Relaxed point defects in RuAlGa (Fdd2)

Each is one defect in a periodic cell, named by the atoms that it adds and removes. Nearby atoms may have rearranged, and its site needn't be the most stable one. Unless it was free, the lattice is the bulk crystal's, which may come from another functional.

Ru in place of one Ga atom (Al20Ga19Ru21, charge -1), relaxed in r2SCAN:
60
Lattice="-2.3504 4.3704 8.0586 2.3504 -4.3704 8.0586 9.4015 4.3704 -4.0293" pbc="T T T"
Al 9.399 4.369 -1.246
Ga 5.865 2.194 -0.663
Ru 6.923 4.44 -0.004
Ru -0.001 0.002 0.056
Al 3.515 2.186 0.636
Al 8.235 2.278 0.614
Ru 9.385 4.339 1.314
Ga 4.677 4.383 1.341
Ga 2.349 0 1.376
Ru 1.174 2.186 2.017
Ru 5.871 2.189 2.011
Ru 8.156 6.585 2.064
Al 4.725 -0.001 2.634
Al 7.044 4.364 2.609
Ga 8.265 2.195 3.344
Ga 3.519 2.174 3.378
Ga 5.88 6.552 3.39
Ru 2.459 -0.069 4.033
Ru 7.062 0.003 4.028
Ru 4.701 4.363 4.025
Al 5.894 2.186 4.648
Al 1.137 2.065 4.662
Al 10.578 2.176 4.718
Ga 4.718 -0.004 5.369
Ga 9.402 0.001 5.396
Ga 2.32 4.327 5.359
Ga 7.046 4.377 5.392
Ru 5.883 -2.198 6.046
Ru 3.532 2.191 6.044
Ru 8.211 2.194 6.047
Ru 5.871 6.554 6.043
Ru 1.258 -2.206 6.091
Al 2.346 0.023 6.64
Al 7.029 0.004 6.664
Al -0.012 4.373 6.697
Al 4.683 4.384 6.663
Ga 3.52 -2.178 7.416
Ga 1.148 2.189 7.388
Ga 5.858 2.202 7.381
Ga 10.576 2.169 7.464
Ru -0.001 0.011 8.102
Ru 4.69 0.015 8.054
Ru 2.342 4.37 8.063
Ru 7.03 4.385 8.073
Al -1.18 2.197 8.748
Al 3.516 2.197 8.694
Al 8.175 2.223 8.707
Ga 2.353 0.001 9.418
Ga 4.726 4.409 9.39
Ru 1.192 2.178 10.087
Ru 5.865 2.197 10.077
Al 0 0 10.716
Al 4.703 -0.009 10.698
Al 7.065 4.371 10.723
Ga 3.539 2.177 11.414
Ga -1.177 2.196 11.493
Ru 2.363 -0.02 12.103
Al 1.229 2.146 12.737
Al 5.872 2.172 12.725
Ga 0.002 0.002 13.45

Ru in place of one Ga atom (Al20Ga19Ru21, charge -3, atomic moments summing to 1.9 μB), relaxed in r2SCAN:
60
Lattice="-2.3504 4.3704 8.0586 2.3504 -4.3704 8.0586 9.4015 4.3704 -4.0293" pbc="T T T"
Ru 9.399 4.368 -3.949
Al 9.399 4.373 -1.246
Ga 5.866 2.177 -0.676
Ru 6.865 4.412 -0.036
Al 3.508 2.186 0.625
Al 8.23 2.287 0.617
Ru 9.393 4.338 1.276
Ga 4.678 4.385 1.343
Ga 2.348 0.002 1.382
Ru 1.171 2.2 2.011
Ru 5.876 2.193 2.008
Ru 8.155 6.63 2.097
Al 4.731 0.009 2.634
Al 7.101 4.375 2.571
Ga 8.274 2.208 3.341
Ga 3.525 2.19 3.351
Ga 5.898 6.534 3.391
Ru 2.531 -0.032 4
Ru 7.066 0.005 4.029
Ru 4.687 4.361 4.022
Al 5.891 2.189 4.643
Al 1.143 2.057 4.661
Al 10.572 2.181 4.734
Ga 4.718 -0.007 5.37
Ga 9.403 0.001 5.403
Ga 2.32 4.32 5.352
Ga 7.049 4.376 5.371
Ru 5.883 -2.204 6.042
Ru 3.534 2.187 6.046
Ru 8.198 2.199 6.048
Ru 5.869 6.543 6.041
Ru 1.259 -2.261 6.13
Al 2.296 0.003 6.601
Al 7.027 -0.001 6.667
Al -0.009 4.383 6.71
Al 4.69 4.375 6.656
Ga 3.502 -2.167 7.417
Ga 1.138 2.171 7.381
Ga 5.863 2.197 7.376
Ga 10.573 2.154 7.501
Ru -0.005 0.01 8.142
Ru 4.696 0.015 8.05
Ru 2.339 4.366 8.06
Ru 7.024 4.383 8.077
Al 3.517 2.196 8.69
Al 8.182 2.218 8.715
Al -1.174 2.193 8.768
Ga 2.349 0.004 9.396
Ga 4.729 4.416 9.385
Ru 1.205 2.178 10.086
Ru 5.856 2.202 10.08
Al -0.002 0.004 10.729
Al 4.694 -0.002 10.691
Al 7.063 4.357 10.739
Ga 3.533 2.183 11.416
Ga -1.177 2.22 11.543
Ru 2.368 -0.016 12.102
Al 1.215 2.151 12.747
Al 5.879 2.171 12.722
Ga 0.002 -0.002 13.452

Ru in place of one Ga atom (Al20Ga19Ru21, charge +2, atomic moments summing to 1 μB), relaxed in r2SCAN:
60
Lattice="-2.3504 4.3704 8.0586 2.3504 -4.3704 8.0586 9.4015 4.3704 -4.0293" pbc="T T T"
Ru 9.404 4.363 -4.006
Al 9.388 4.367 -1.438
Ga 5.866 2.202 -0.656
Ru 7.019 4.434 0.042
Al 3.531 2.192 0.639
Al 8.226 2.2 0.621
Ru 9.412 4.303 1.244
Ga 2.368 0.012 1.357
Ga 4.689 4.376 1.359
Ru 1.181 2.19 2.041
Ru 5.867 2.18 2.026
Ru 8.22 6.56 2.04
Al 4.722 -0.008 2.642
Al 7.042 4.354 2.645
Ga 3.519 2.174 3.387
Ga 8.224 2.158 3.364
Ga 5.873 6.552 3.38
Ru 7.048 -0.002 4.036
Ru 4.706 4.368 4.035
Ru 2.33 -0.036 4.096
Al 1.146 2.185 4.698
Al 5.881 2.184 4.661
Al 10.577 2.168 4.712
Ga 4.707 0.008 5.388
Ga 9.375 -0.009 5.378
Ga 2.34 4.376 5.391
Ga 7.035 4.365 5.397
Ru 8.223 2.185 6.045
Ru 1.223 -2.202 6.107
Ru 5.87 -2.178 6.054
Ru 3.525 2.195 6.05
Ru 5.867 6.548 6.05
Al 2.371 0.032 6.706
Al 7.029 0.006 6.677
Al -0.004 4.385 6.69
Al 4.682 4.379 6.683
Al 9.393 4.37 6.677
Ga 3.533 -2.185 7.421
Ga 1.181 2.221 7.395
Ga 5.856 2.194 7.396
Ga 8.202 6.545 7.439
Ru -0.002 0.005 7.931
Ru 4.691 0.008 8.075
Ru 2.348 4.377 8.073
Ru 7.038 4.366 8.071
Al -1.171 2.19 8.732
Al 3.518 2.195 8.701
Al 8.192 2.207 8.695
Ga 2.368 0.009 9.445
Ga 4.712 4.381 9.41
Ru 1.168 2.185 10.086
Ru 5.873 2.188 10.081
Al 4.717 -0.002 10.722
Al 7.061 4.357 10.711
Ga 3.539 2.177 11.424
Ga 1.188 -2.182 11.461
Ru 2.344 0.006 12.104
Al 1.21 2.168 12.731
Al 5.869 2.177 12.722
Ga 0.002 -0.001 13.454

Ru in place of one Ga atom (Al20Ga19Ru21, charge +4, atomic moments summing to 1.2 μB), relaxed in r2SCAN:
60
Lattice="-2.3504 4.3704 8.0586 2.3504 -4.3704 8.0586 9.4015 4.3704 -4.0293" pbc="T T T"
Al 9.398 4.369 -1.447
Ga 5.869 2.193 -0.649
Ru 7.068 4.399 0.055
Al 3.531 2.192 0.633
Al 8.231 2.163 0.64
Ru 9.388 4.38 1.277
Ga 2.366 0.016 1.361
Ga 4.685 4.366 1.365
Ru 1.181 2.193 2.032
Ru 5.869 2.175 2.022
Al 4.717 -0.01 2.646
Al 7.015 4.345 2.667
Ga 8.201 2.15 3.376
Ga 3.531 2.173 3.387
Ga 5.87 6.555 3.393
Ru 9.387 4.37 3.884
Ru 7.045 -0.006 4.042
Ru 11.747 0.002 4.034
Ru 4.7 4.371 4.045
Ru 2.304 -0.027 4.087
Al 1.177 2.216 4.668
Al 5.876 2.179 4.665
Al 10.57 2.174 4.695
Ga 4.703 0.006 5.386
Ga 9.377 -0.011 5.381
Ga 2.341 4.386 5.4
Ga 7.027 4.36 5.411
Ru 1.173 -2.177 6.072
Ru 5.867 -2.178 6.056
Ru -1.161 2.181 6.071
Ru 3.529 2.195 6.051
Ru 8.237 2.179 6.055
Ru 5.877 6.547 6.06
Al 2.377 0.028 6.697
Al 7.024 0.003 6.668
Al -0.003 4.389 6.691
Al 4.681 4.374 6.686
Al 9.398 4.37 6.671
Ga 3.53 -2.186 7.411
Ga 1.202 2.219 7.406
Ga 5.863 2.186 7.403
Ga 8.206 6.544 7.421
Ru 4.691 0.001 8.071
Ru 2.349 4.379 8.076
Ru 7.045 4.359 8.072
Al -1.162 2.197 8.73
Al 3.534 2.192 8.698
Al 8.209 2.193 8.69
Ga 2.363 0.006 9.443
Ga 4.704 4.366 9.432
Ru 1.172 2.186 10.074
Ru 5.89 2.18 10.071
Al 4.714 0.001 10.72
Al 7.053 4.359 10.718
Ga 1.192 -2.178 11.448
Ga 3.54 2.177 11.431
Ru 2.333 0.011 12.104
Al 1.2 2.182 12.716
Al 5.869 2.179 12.722
Ga -0.002 0.004 13.466

Ru in place of one Ga atom (Al20Ga19Ru21, charge -2, atomic moments summing to 2.8 μB), relaxed in r2SCAN:
60
Lattice="-2.3504 4.3704 8.0586 2.3504 -4.3704 8.0586 9.4015 4.3704 -4.0293" pbc="T T T"
Ru 9.4 4.369 -3.954
Al 9.396 4.369 -1.345
Ga 5.87 2.18 -0.672
Ru 6.9 4.409 -0.021
Al 3.514 2.188 0.625
Al 8.237 2.268 0.627
Ru 9.397 4.353 1.236
Ga 4.684 4.383 1.348
Ga 2.361 0.005 1.371
Ru 1.178 2.2 2.019
Ru 5.877 2.192 2.012
Ru 8.163 6.627 2.1
Al 4.727 0.007 2.64
Al 7.102 4.372 2.59
Ga 8.262 2.196 3.346
Ga 3.526 2.188 3.357
Ga 5.894 6.536 3.386
Ru 2.488 -0.027 4.016
Ru 7.061 0.004 4.033
Ru 4.69 4.363 4.028
Ru 9.396 4.376 4.065
Al 5.888 2.187 4.648
Al 1.144 2.091 4.674
Al 10.572 2.177 4.735
Ga 4.713 -0.005 5.375
Ga 9.389 -0.004 5.393
Ga 2.326 4.333 5.363
Ga 7.046 4.371 5.376
Ru 5.88 -2.198 6.045
Ru 3.531 2.185 6.048
Ru 5.866 6.539 6.043
Ru 1.247 -2.257 6.13
Ru 8.203 2.196 6.051
Al 2.297 0.006 6.626
Al 7.028 -0.002 6.673
Al -0.006 4.386 6.705
Al 4.688 4.372 6.664
Ga 3.506 -2.169 7.412
Ga 1.147 2.181 7.386
Ga 5.863 2.193 7.382
Ga 10.58 2.158 7.498
Ru 4.694 0.011 8.06
Ru 2.342 4.367 8.062
Ru 7.026 4.378 8.075
Al 3.517 2.194 8.692
Al 8.188 2.214 8.714
Al -1.174 2.193 8.767
Ga 2.352 0.005 9.405
Ga 4.724 4.409 9.392
Ru 1.198 2.179 10.085
Ru 5.859 2.198 10.08
Al -0.002 0.002 10.724
Al 4.701 0.002 10.702
Al 7.06 4.354 10.733
Ga 3.532 2.184 11.418
Ga -1.184 2.212 11.534
Ru 2.366 -0.009 12.102
Al 1.208 2.157 12.742
Al 5.876 2.17 12.72
Ga 0.002 -0.001 13.455

Ru in place of one Al atom (Al19Ga20Ru21, charge +1), relaxed in r2SCAN:
60
Lattice="-2.3504 4.3704 8.0586 2.3504 -4.3704 8.0586 9.4015 4.3704 -4.0293" pbc="T T T"
Ru 9.397 4.375 -3.931
Ru 9.413 4.346 -1.233
Ga 5.836 2.141 -0.654
Ru 7.029 4.308 -0.009
Al 3.511 2.184 0.636
Al 8.242 2.171 0.6
Ga 2.322 -0.013 1.384
Ga 4.686 4.371 1.36
Ga 9.401 4.369 1.396
Ru 1.225 2.228 1.984
Ru 5.87 2.184 2.023
Ru 8.216 6.556 2.024
Al 4.701 0.003 2.651
Al 7.032 4.364 2.666
Ga 8.229 2.183 3.347
Ga 5.869 6.545 3.348
Ga 3.555 2.221 3.368
Ru 7.063 0.006 4.046
Ru 2.378 0.063 4.019
Ru 4.699 4.365 4.041
Ru 9.392 4.373 4.015
Al 1.16 2.196 4.632
Al 5.891 2.188 4.666
Al 8.225 6.537 4.66
Ga 4.725 0.009 5.396
Ga 9.415 0.019 5.409
Ga 2.345 4.369 5.384
Ga 7.047 4.37 5.397
Ru 3.523 2.184 6.049
Ru 8.233 2.195 6.049
Ru 5.799 6.515 6.015
Ru 1.184 -2.19 6.055
Ru 5.872 -2.185 6.062
Al 2.369 0.005 6.691
Al 7.056 -0.001 6.688
Al 4.698 4.342 6.683
Al 0.001 4.367 6.678
Ga 3.53 -2.173 7.379
Ga 1.174 2.179 7.376
Ga 5.881 2.178 7.401
Ga 8.206 6.566 7.39
Ru 4.696 0.013 8.072
Ru 2.321 4.357 8.075
Ru 7.054 4.356 8.073
Al 1.172 -2.16 8.691
Al 3.524 2.192 8.693
Al 8.236 2.17 8.68
Ga 2.358 0.015 9.419
Ga 4.704 4.376 9.42
Ru 1.171 2.18 10.081
Ru 5.88 2.189 10.09
Al 0.004 -0.004 10.725
Al 4.692 0.024 10.714
Al 7.05 4.37 10.706
Ga 1.212 -2.218 11.411
Ga 3.523 2.195 11.433
Ru 2.342 0.016 12.101
Al 1.172 2.202 12.714
Al 5.874 2.188 12.719
Ga 0.003 0.001 13.452

Ru in place of one Al atom (Al19Ga20Ru21, charge +3, atomic moments summing to 2 μB), relaxed in r2SCAN:
60
Lattice="-2.3504 4.3704 8.0586 2.3504 -4.3704 8.0586 9.4015 4.3704 -4.0293" pbc="T T T"
Ru 9.397 4.376 -3.896
Ru 9.412 4.343 -1.291
Ga 5.847 2.153 -0.646
Ru 7.084 4.343 -0.031
Al 3.517 2.19 0.637
Al 8.241 2.157 0.634
Ga 2.347 -0.008 1.362
Ga 4.686 4.372 1.363
Ga 9.396 4.373 1.405
Ru 1.18 2.214 2.005
Ru 5.866 2.191 2.019
Ru 8.216 6.568 2.027
Al 4.704 0.005 2.644
Al 7.033 4.37 2.663
Ga 5.869 6.547 3.35
Ga 3.545 2.216 3.379
Ga 8.219 2.184 3.357
Ru 2.312 0.032 3.994
Ru 7.059 0.005 4.045
Ru 4.7 4.369 4.049
Ru 9.39 4.37 4.015
Al 1.163 2.211 4.67
Al 5.884 2.183 4.668
Al 8.241 6.526 4.653
Ga 4.719 0.009 5.398
Ga 9.392 0.018 5.389
Ga 2.351 4.379 5.386
Ga 7.047 4.358 5.388
Ru 3.517 2.173 6.042
Ru 5.859 6.529 6.035
Ru 1.182 -2.2 6.052
Ru 5.874 -2.18 6.065
Ru 8.239 2.184 6.057
Al 2.362 -0.003 6.688
Al 7.051 -0.002 6.682
Al 4.693 4.337 6.683
Al 0.013 4.37 6.669
Ga 3.531 -2.174 7.38
Ga 1.182 2.177 7.389
Ga 5.877 2.17 7.405
Ga 8.229 6.507 7.394
Ru 4.694 0.005 8.08
Ru 2.329 4.362 8.072
Ru 7.041 4.353 8.064
Al 1.159 -2.151 8.684
Al 3.529 2.191 8.694
Al 8.232 2.18 8.689
Ga 2.356 0.022 9.413
Ga 4.697 4.368 9.422
Ru 1.168 2.186 10.084
Ru 5.886 2.187 10.089
Al 0.006 -0.008 10.702
Al 4.695 0.026 10.717
Al 7.037 4.371 10.697
Ga 1.199 -2.162 11.415
Ga 3.526 2.2 11.432
Ru 2.353 0.021 12.097
Al 1.178 2.194 12.719
Al 5.872 2.188 12.715
Ga 0.002 0.003 13.449

Ru in place of one Al atom (Al19Ga20Ru21, charge -1, atomic moments summing to 1.9 μB), relaxed in r2SCAN:
60
Lattice="-2.3504 4.3704 8.0586 2.3504 -4.3704 8.0586 9.4015 4.3704 -4.0293" pbc="T T T"
Ga 5.838 2.141 -0.653
Ru 6.96 4.326 0.016
Al 3.5 2.181 0.642
Al 8.237 2.2 0.58
Ga 2.299 -0.002 1.419
Ga 4.682 4.375 1.354
Ru 5.871 2.183 2.025
Ru 10.575 2.181 2.036
Ru 1.213 2.256 1.968
Ru 8.221 6.544 2.025
Al 4.707 0.006 2.664
Al 7.038 4.362 2.652
Ru 0.025 -0.004 2.81
Ga 8.229 2.181 3.345
Ga 5.869 6.539 3.349
Ga 3.547 2.205 3.357
Ru 7.059 0.001 4.047
Ru 11.734 -0.002 4.033
Ru 4.693 4.366 4.033
Ru 9.388 4.377 4.024
Ru 2.492 0.025 4.083
Al 1.168 2.158 4.597
Al 5.886 2.189 4.662
Al 8.213 6.562 4.669
Ga 0.011 -0.005 5.388
Ga 4.734 -0.001 5.398
Ga 9.463 0.025 5.438
Ga 2.334 4.353 5.376
Ga 7.045 4.378 5.389
Ru 8.224 2.198 6.045
Ru 5.791 6.507 6.012
Ru 5.884 -2.2 6.062
Ru 3.527 2.193 6.059
Al 2.369 0 6.683
Al 7.062 -0.006 6.681
Al 4.694 4.349 6.681
Al -0.011 4.363 6.691
Al 9.399 4.373 6.698
Ga 3.526 -2.18 7.381
Ga 10.59 2.139 7.378
Ga 1.17 2.178 7.369
Ga 5.879 2.182 7.393
Ru 4.695 0.017 8.063
Ru 2.315 4.358 8.083
Ru 7.05 4.365 8.074
Al 1.181 -2.17 8.689
Al 3.523 2.197 8.695
Al 8.225 2.18 8.685
Ga 2.348 0.019 9.408
Ga 4.709 4.389 9.418
Ga 9.4 4.367 9.421
Ru 1.177 2.183 10.085
Ru 5.867 2.195 10.089
Al 4.697 0.017 10.709
Al 7.054 4.368 10.723
Ga -1.177 2.231 11.439
Ga 3.527 2.188 11.433
Ru 2.341 0.005 12.099
Al 1.185 2.181 12.736
Al 5.881 2.193 12.734

Ru in place of one Al atom (Al19Ga20Ru21, charge -3, atomic moments summing to 1.9 μB), relaxed in r2SCAN:
60
Lattice="-2.3504 4.3704 8.0586 2.3504 -4.3704 8.0586 9.4015 4.3704 -4.0293" pbc="T T T"
Ru 9.386 4.391 -1.211
Ga 5.846 2.15 -0.659
Ru 6.881 4.351 0.054
Al 3.494 2.165 0.638
Al 8.231 2.224 0.555
Ga 4.669 4.375 1.359
Ga 2.26 -0.002 1.457
Ru 5.876 2.18 2.031
Ru 1.233 2.279 1.962
Ru 8.225 6.548 2.029
Al 7.044 4.369 2.641
Al 4.707 0.005 2.657
Ga 3.548 2.201 3.346
Ga 8.239 2.181 3.338
Ga 5.877 6.545 3.368
Ru 4.696 4.358 4.029
Ru 2.546 0.016 4.095
Ru 7.064 -0.003 4.054
Al 1.162 2.131 4.569
Al 5.891 2.184 4.661
Al 8.212 6.561 4.667
Ga 0.011 -0.005 5.328
Ga 4.742 -0.007 5.398
Ga 2.325 4.337 5.375
Ga 7.057 4.367 5.379
Ga 9.475 -0.01 5.458
Ru 8.222 2.193 6.045
Ru 5.803 6.458 6.004
Ru 1.174 -2.183 6.067
Ru 5.886 -2.207 6.057
Ru 3.538 2.194 6.06
Al 2.366 0.002 6.67
Al 7.057 -0.008 6.69
Al 4.686 4.35 6.683
Al -0.017 4.367 6.709
Ga 3.52 -2.178 7.389
Ga 10.567 2.139 7.402
Ga 1.17 2.183 7.36
Ga 5.88 2.189 7.39
Ru 0.001 0.001 8.057
Ru 4.698 0.024 8.06
Ru 2.331 4.361 8.079
Ru 7.056 4.369 8.075
Al 1.186 -2.191 8.703
Al 3.521 2.201 8.698
Al 8.21 2.19 8.709
Ga 2.347 0.015 9.402
Ga 4.719 4.399 9.416
Ru 1.185 2.182 10.079
Ru 5.859 2.205 10.09
Al -0.005 0.012 10.729
Al 4.702 0.024 10.712
Al 7.066 4.369 10.73
Ga 3.529 2.189 11.433
Ga -1.179 2.263 11.436
Ru 9.392 4.371 12.047
Ru 2.344 0.004 12.1
Al 1.185 2.174 12.74
Al 5.884 2.184 12.741
Ga 0.002 -0.001 13.446

Ru in place of one Al atom (Al19Ga20Ru21, charge +2, atomic moments summing to 1 μB), relaxed in r2SCAN:
60
Lattice="-2.3504 4.3704 8.0586 2.3504 -4.3704 8.0586 9.4015 4.3704 -4.0293" pbc="T T T"
Ru 9.395 4.371 -3.927
Ru 9.384 4.313 -1.241
Ga 5.841 2.149 -0.651
Ru 7.069 4.345 -0.035
Al 3.511 2.183 0.641
Al 8.245 2.166 0.607
Ga 2.32 -0.014 1.382
Ga 4.684 4.372 1.359
Ru 1.184 2.21 2.011
Ru 5.87 2.192 2.014
Ru 8.219 6.557 2.02
Al 4.699 0.007 2.648
Al 7.033 4.368 2.662
Ga 8.225 2.185 3.348
Ga 5.867 6.544 3.346
Ga 3.547 2.218 3.378
Ru 7.063 0.007 4.042
Ru 2.36 0.058 4.016
Ru 4.699 4.363 4.04
Ru 9.389 4.372 4.017
Al 1.16 2.199 4.657
Al 5.888 2.184 4.665
Al 8.231 6.533 4.655
Ga 0.008 -0.002 5.435
Ga 4.722 0.008 5.396
Ga 9.408 0.021 5.386
Ga 2.347 4.371 5.386
Ga 7.047 4.361 5.39
Ru 5.821 6.514 6.009
Ru 1.186 -2.192 6.055
Ru 5.877 -2.183 6.065
Ru 3.523 2.18 6.053
Ru 8.239 2.187 6.055
Al 2.371 0.001 6.691
Al 7.053 -0.002 6.678
Al 4.697 4.342 6.681
Al 0.006 4.367 6.678
Ga 3.531 -2.177 7.384
Ga 1.18 2.177 7.388
Ga 5.878 2.175 7.403
Ga 8.223 6.545 7.405
Ru 4.696 0.005 8.08
Ru 2.324 4.36 8.076
Ru 7.048 4.358 8.067
Al 1.167 -2.16 8.685
Al 3.527 2.191 8.697
Al 8.235 2.184 8.684
Ga 2.354 0.017 9.416
Ga 4.7 4.374 9.418
Ru 1.172 2.183 10.083
Ru 5.883 2.187 10.086
Al 0 0.001 10.715
Al 4.693 0.024 10.717
Al 7.045 4.371 10.696
Ga 1.209 -2.171 11.405
Ga 3.524 2.201 11.432
Ru 2.351 0.02 12.102
Al 1.179 2.2 12.718
Al 5.872 2.186 12.714
Ga 0.006 0.003 13.456

Ru in place of one Al atom (Al19Ga20Ru21, charge +4, atomic moments summing to 1.2 μB), relaxed in r2SCAN:
60
Lattice="-2.3504 4.3704 8.0586 2.3504 -4.3704 8.0586 9.4015 4.3704 -4.0293" pbc="T T T"
Ru 9.395 4.378 -3.898
Ru 9.407 4.337 -1.285
Ga 5.853 2.156 -0.64
Ru 7.089 4.345 -0.03
Al 3.518 2.188 0.64
Al 8.25 2.156 0.636
Ga 2.343 -0.012 1.364
Ga 4.683 4.372 1.365
Ga 9.392 4.372 1.407
Ru 1.176 2.204 2.003
Ru 5.866 2.19 2.025
Al 4.698 0.004 2.639
Al 7.029 4.37 2.659
Ga 3.54 2.214 3.38
Ga 8.218 2.189 3.362
Ga 5.865 6.548 3.357
Ru 2.309 0.031 3.994
Ru 7.058 0.005 4.048
Ru 9.387 4.373 4.01
Ru 4.697 4.368 4.052
Al 1.167 2.207 4.67
Al 5.885 2.183 4.67
Ga 4.716 0.007 5.402
Ga 9.394 0.024 5.392
Ga 2.343 4.377 5.386
Ga 7.042 4.357 5.388
Ru 1.187 -2.198 6.05
Ru 3.52 2.172 6.04
Ru 5.871 6.532 6.035
Ru 5.877 -2.178 6.062
Ru -1.18 2.199 6.054
Ru 8.239 2.181 6.056
Al 2.358 -0.001 6.682
Al 7.05 0.001 6.683
Al 4.689 4.339 6.683
Al 0.011 4.374 6.668
Al 9.404 4.36 6.668
Ga 3.536 -2.168 7.382
Ga 1.186 2.179 7.396
Ga 5.877 2.171 7.41
Ga 8.234 6.504 7.393
Ru 4.698 0.006 8.08
Ru 2.332 4.365 8.07
Ru 7.038 4.354 8.064
Al 1.159 -2.15 8.679
Al -1.158 2.156 8.678
Al 3.532 2.191 8.697
Al 8.236 2.182 8.685
Ga 2.355 0.021 9.412
Ga 4.692 4.369 9.425
Ga 9.397 4.373 9.428
Ru 1.168 2.181 10.078
Ru 5.887 2.186 10.09
Al 4.695 0.023 10.712
Al 7.031 4.375 10.69
Ga 1.204 -2.162 11.41
Ga 3.528 2.197 11.434
Ru 2.355 0.02 12.099
Al 1.183 2.192 12.713
Al 5.875 2.188 12.713

Ru in place of one Al atom (Al19Ga20Ru21, charge -2, atomic moments summing to 2.9 μB), relaxed in r2SCAN:
60
Lattice="-2.3504 4.3704 8.0586 2.3504 -4.3704 8.0586 9.4015 4.3704 -4.0293" pbc="T T T"
Ga 5.848 2.153 -0.661
Ru 6.92 4.347 0.051
Al 3.502 2.171 0.638
Al 8.23 2.208 0.565
Ga 2.279 0.001 1.426
Ga 4.678 4.375 1.355
Ga 9.403 4.365 1.358
Ru 5.873 2.179 2.029
Ru 1.233 2.271 1.958
Al 4.704 0.003 2.655
Al 7.034 4.368 2.654
Ru 0 0.011 2.822
Ga 8.231 2.182 3.343
Ga 3.544 2.202 3.351
Ga 5.872 6.546 3.36
Ru 7.06 0 4.049
Ru 4.696 4.36 4.03
Ru 9.398 4.373 4.024
Ru 2.49 0.018 4.083
Al 1.162 2.149 4.582
Al 5.886 2.182 4.661
Al 8.218 6.556 4.667
Ga 4.731 -0.005 5.392
Ga 9.468 -0.004 5.448
Ga 2.332 4.346 5.376
Ga 7.054 4.364 5.384
Ru 8.224 2.192 6.048
Ru 5.808 6.472 6.001
Ru 1.176 -2.187 6.063
Ru 5.882 -2.199 6.057
Ru -1.174 2.181 6.06
Ru 3.536 2.191 6.057
Al 2.369 0.003 6.681
Al 7.057 -0.005 6.688
Al -0.009 4.368 6.7
Al 4.688 4.352 6.682
Ga 3.528 -2.176 7.384
Ga 10.581 2.143 7.391
Ga 1.175 2.184 7.364
Ga 5.879 2.188 7.392
Ru 4.7 0.023 8.059
Ru 2.33 4.361 8.075
Ru 7.055 4.365 8.076
Al 1.183 -2.187 8.699
Al 3.52 2.199 8.696
Al 8.217 2.186 8.701
Ga 2.348 0.017 9.408
Ga 4.713 4.392 9.416
Ru 1.179 2.182 10.081
Ru 5.864 2.2 10.091
Al -0.003 0.007 10.73
Al 4.703 0.022 10.71
Al 7.06 4.37 10.727
Ga -1.189 2.24 11.425
Ga 3.53 2.189 11.433
Ru 2.344 0.007 12.101
Ru 9.395 4.37 12.074
Al 1.181 2.179 12.73
Al 5.884 2.187 12.737
Ga 0.002 -0.001 13.448

Ru in place of one Al atom (Al19Ga20Ru21, charge -4, atomic moments summing to 1 μB), relaxed in r2SCAN:
60
Lattice="-2.3504 4.3704 8.0586 2.3504 -4.3704 8.0586 9.4015 4.3704 -4.0293" pbc="T T T"
Ga 5.845 2.15 -0.659
Ru 6.878 4.346 0.064
Al 3.488 2.175 0.638
Al 8.221 2.217 0.569
Ga 9.407 4.356 1.291
Ga 4.673 4.376 1.355
Ga 2.271 0.031 1.467
Ru 1.211 2.323 1.914
Ru 5.868 2.178 2.031
Ru 10.569 2.176 2.046
Ru 8.223 6.549 2.032
Al 7.048 4.364 2.638
Al 4.706 -0.006 2.68
Ru 0.039 0.097 2.832
Ga 3.525 2.173 3.337
Ga 8.233 2.174 3.352
Ga 5.885 6.539 3.371
Ru 4.69 4.358 4.026
Ru 9.396 4.373 4.026
Ru 2.564 -0.04 4.137
Ru 7.046 -0.01 4.052
Al 1.158 2.107 4.525
Al 5.876 2.18 4.658
Ga 4.739 -0.022 5.397
Ga 2.322 4.33 5.365
Ga 7.054 4.366 5.372
Ga 9.546 -0.002 5.51
Ru 8.217 2.192 6.045
Ru 5.814 6.454 6.013
Ru 5.9 -2.214 6.056
Ru 3.534 2.196 6.056
Al 2.365 -0.005 6.674
Al 7.066 -0.007 6.678
Al 4.685 4.35 6.682
Al -0.017 4.366 6.708
Al 9.383 4.395 6.702
Ga 1.168 2.183 7.344
Ga 3.524 -2.179 7.38
Ga 5.882 2.19 7.383
Ga 10.547 2.155 7.397
Ru 4.703 0.037 8.045
Ru 2.329 4.362 8.083
Ru 7.049 4.366 8.079
Al 1.191 -2.188 8.699
Al -1.178 2.203 8.706
Al 3.518 2.205 8.692
Al 8.209 2.189 8.711
Ga 2.334 0.034 9.391
Ga 4.713 4.395 9.421
Ga 9.397 4.364 9.418
Ru 1.18 2.183 10.075
Ru 5.86 2.204 10.089
Al 4.712 0.016 10.702
Al 7.064 4.363 10.752
Ga 3.537 2.177 11.43
Ga -1.204 2.286 11.44
Ru 9.394 4.365 12.034
Ru 2.343 0.001 12.094
Al 1.191 2.154 12.745
Al 5.899 2.199 12.748
